Relaxed structures: Fm-3m NdN(100) on Fm-3m Ar(100)

1 cell of NdN(100) on 1 of Ar(100), with [01-1] along [011]; the film is strained by +0.6% and +0.6% in the plane and −0.1% along its normal. The learned potential PET-MAD placed the film on the substrate, for up to three pairs of terminations. DFT then relaxed up to 6 Å on each side of the interface, with the rest of the substrate held and the rest of the film rigid, and the same atoms of each slab alone.

The interface (7 Ar, 9 N and 9 Nd atoms), relaxed in r2SCAN+rVV10:
25
Lattice="3.6603 0 0 0 3.6603 0 0 0 53.76" pbc="T T F"
Ar 3.604 3.652 6.965
Ar 1.801 1.823 9.705
Ar 0 0 12.433
Ar 1.83 1.83 15.021
Ar 0 0 17.61
Ar 1.794 1.805 20.188
Ar 3.607 3.617 22.746
Nd 0.049 3.568 26.137
N 1.841 1.738 26.219
Nd 1.869 1.736 28.629
N 0.039 3.568 28.577
N 1.866 1.737 31.205
Nd 0.036 3.567 31.205
Nd 1.866 1.737 33.774
N 0.036 3.567 33.774
N 1.866 1.737 36.342
Nd 0.036 3.567 36.342
Nd 1.866 1.737 38.911
N 0.036 3.567 38.911
N 1.866 1.737 41.48
Nd 0.036 3.567 41.48
Nd 1.868 1.737 44.129
N 0.034 3.569 44.226
N 1.863 1.73 46.595
Nd 0.038 3.568 46.707

The strained slab of Fm-3m NdN(100) alone (9 N and 9 Nd atoms), relaxed in r2SCAN+rVV10:
18
Lattice="3.6603 0 0 0 3.6603 0 0 0 34.56" pbc="T T F"
Nd 0.039 3.565 7.069
N 1.866 1.731 7.158
N 0.038 3.565 9.507
Nd 1.868 1.733 9.563
N 1.868 1.734 12.142
Nd 0.037 3.564 12.142
Nd 1.868 1.734 14.71
N 0.037 3.564 14.71
N 1.868 1.734 17.279
Nd 0.037 3.564 17.279
Nd 1.868 1.734 19.848
N 0.037 3.564 19.848
N 1.868 1.734 22.417
Nd 0.037 3.564 22.417
Nd 1.869 1.734 25.066
N 0.035 3.566 25.163
N 1.865 1.727 27.532
Nd 0.039 3.566 27.644
